Relaxed surfaces of Sc5SbTe4 (R-3m)

Miller indices refer to the conventional cell with roughly a = 4.1 Å, c = 50.6 Å. A slab's termination, or an adsorbate's site, needn't be the most stable one. Unless it was free, the lattice is the bulk crystal's, which may come from another functional.

A (01-12) slab (2 Sb, 10 Sc and 8 Te atoms), relaxed in RPBE with the first 8 atoms held:
20
Lattice="4.2077 0 0 0 17.4939 0 0 0 22.3623" pbc="T T F"
Sc 2.104 11.175 9.859
Te 0 5.852 10.339
Sc 2.104 14.714 10.356
Te 2.104 2.235 11.059
Te 0 12.729 11.304
Sc 0 0.25 12.007
Te 2.104 9.112 12.023
Sc 0 3.789 12.503
Te 0 2.75 7.401
Te 0 9.683 8.313
Sc 2.104 0.837 8.572
Sc 2.104 4.148 8.939
Sb 0 16.402 9.209
Sc 2.104 7.893 9.46
Sc 0 7.071 12.902
Sb 2.104 16.056 13.153
Sc 0 10.815 13.424
Sc 0 14.127 13.79
Te 2.104 5.281 14.05
Te 2.104 12.214 14.962

A (01-12) slab (2 Sb, 10 Sc and 8 Te atoms), relaxed in RPBE with the first 11 atoms held:
20
Lattice="4.2077 0 0 0 17.4939 0 0 0 22.3623" pbc="T T F"
Te 0 2.75 6.151
Te 0 9.683 7.063
Sc 2.104 0.837 7.322
Sc 2.104 4.148 7.689
Sb 0 16.402 7.959
Sc 2.104 7.893 8.21
Sc 2.104 11.175 8.609
Te 0 5.852 9.089
Sc 2.104 14.714 9.106
Te 2.104 2.235 9.809
Te 0 12.729 10.054
Sc 0 0.087 10.587
Te 2.104 9.142 10.897
Sc 0 3.934 11.195
Sc 0 7.1 11.656
Sb 2.104 16.053 11.886
Sc 0 10.873 12.231
Sc 0 14.139 12.53
Te 2.104 5.31 12.807
Te 2.104 12.269 13.759

A (01-12) slab with H added as an adsorbate (1 H, 4 Sb, 20 Sc and 16 Te atoms), relaxed in RPBE with the first 22 atoms held:
41
Lattice="8.4153 0 0 0 17.4939 0 0 0 22.3623" pbc="T T F"
Te 0 2.75 6.151
Te 4.208 2.75 6.151
Te 0 9.683 7.063
Te 4.208 9.683 7.063
Sc 2.104 0.837 7.322
Sc 6.311 0.837 7.322
Sc 2.104 4.148 7.689
Sc 6.311 4.148 7.689
Sb 0 16.402 7.959
Sb 4.208 16.402 7.959
Sc 2.104 7.893 8.21
Sc 6.311 7.893 8.21
Sc 2.104 11.175 8.609
Sc 6.311 11.175 8.609
Te 0 5.852 9.089
Te 4.208 5.852 9.089
Sc 2.104 14.714 9.106
Sc 6.311 14.714 9.106
Te 2.104 2.235 9.809
Te 6.311 2.235 9.809
Te 0 12.729 10.054
Te 4.208 12.729 10.054
Sc 0 0.091 10.595
Sc 4.208 0.086 10.594
Te 2.16 9.163 10.824
Te 6.255 9.163 10.824
Sc 4.208 3.947 11.2
Sc 0 3.95 11.194
Sc 4.208 7.109 11.65
Sc 0 7.296 11.758
Sb 2.102 16.051 11.896
Sb 6.313 16.051 11.896
Sc 4.208 10.873 12.225
Sc 0 10.644 12.301
Sc 0 14.123 12.537
Sc 4.208 14.12 12.541
Te 2.097 5.338 12.776
Te 6.318 5.338 12.776
H 0 8.795 13.123
Te 2.089 12.252 13.728
Te 6.326 12.252 13.728

A (01-12) slab with N added as an adsorbate (1 N, 4 Sb, 20 Sc and 16 Te atoms), relaxed in RPBE with the first 22 atoms held:
41
Lattice="8.4153 0 0 0 17.4939 0 0 0 22.3623" pbc="T T F"
Te 0 2.75 6.151
Te 4.208 2.75 6.151
Te 0 9.683 7.063
Te 4.208 9.683 7.063
Sc 2.104 0.837 7.322
Sc 6.311 0.837 7.322
Sc 2.104 4.148 7.689
Sc 6.311 4.148 7.689
Sb 0 16.402 7.959
Sb 4.208 16.402 7.959
Sc 2.104 7.893 8.21
Sc 6.311 7.893 8.21
Sc 2.104 11.175 8.609
Sc 6.311 11.175 8.609
Te 0 5.852 9.089
Te 4.208 5.852 9.089
Sc 2.104 14.714 9.106
Sc 6.311 14.714 9.106
Te 2.104 2.235 9.809
Te 6.311 2.235 9.809
Te 0 12.729 10.054
Te 4.208 12.729 10.054
Sc 0 0.104 10.59
Sc 4.208 0.125 10.584
Te 2.036 9.155 10.859
Te 6.379 9.155 10.859
Sc 0 3.91 11.185
Sc 4.208 3.92 11.176
Sc 0 7.076 11.661
Sb 2.115 16.078 11.88
Sb 6.301 16.078 11.88
Sc 0 10.901 12.242
Sc 4.208 7.355 12.262
Sc 4.208 14.148 12.527
Sc 0 14.169 12.524
Te 2.069 5.226 12.813
Te 6.346 5.226 12.813
Sc 4.208 10.485 12.752
N 4.208 8.764 13.479
Te 2.064 12.366 13.781
Te 6.352 12.366 13.781

A (01-12) slab (4 Sb, 20 Sc and 16 Te atoms), relaxed in RPBE with the first 22 atoms held:
40
Lattice="8.4153 0 0 0 17.4939 0 0 0 22.3623" pbc="T T F"
Te 0 2.75 6.151
Te 4.208 2.75 6.151
Te 0 9.683 7.063
Te 4.208 9.683 7.063
Sc 2.104 0.837 7.322
Sc 6.311 0.837 7.322
Sc 2.104 4.148 7.689
Sc 6.311 4.148 7.689
Sb 0 16.402 7.959
Sb 4.208 16.402 7.959
Sc 2.104 7.893 8.21
Sc 6.311 7.893 8.21
Sc 2.104 11.175 8.609
Sc 6.311 11.175 8.609
Te 0 5.852 9.089
Te 4.208 5.852 9.089
Sc 2.104 14.714 9.106
Sc 6.311 14.714 9.106
Te 2.104 2.235 9.809
Te 6.311 2.235 9.809
Te 0 12.729 10.054
Te 4.208 12.729 10.054
Sc 0 0.089 10.589
Sc 4.208 0.088 10.589
Te 2.104 9.14 10.895
Te 6.311 9.14 10.895
Sc 0 3.933 11.192
Sc 4.208 3.933 11.194
Sc 0 7.099 11.657
Sc 4.208 7.097 11.661
Sb 2.103 16.05 11.889
Sb 6.312 16.05 11.889
Sc 0 10.868 12.224
Sc 4.208 10.868 12.229
Sc 0 14.133 12.538
Sc 4.208 14.133 12.538
Te 2.102 5.303 12.806
Te 6.313 5.303 12.806
Te 2.102 12.264 13.761
Te 6.313 12.264 13.761
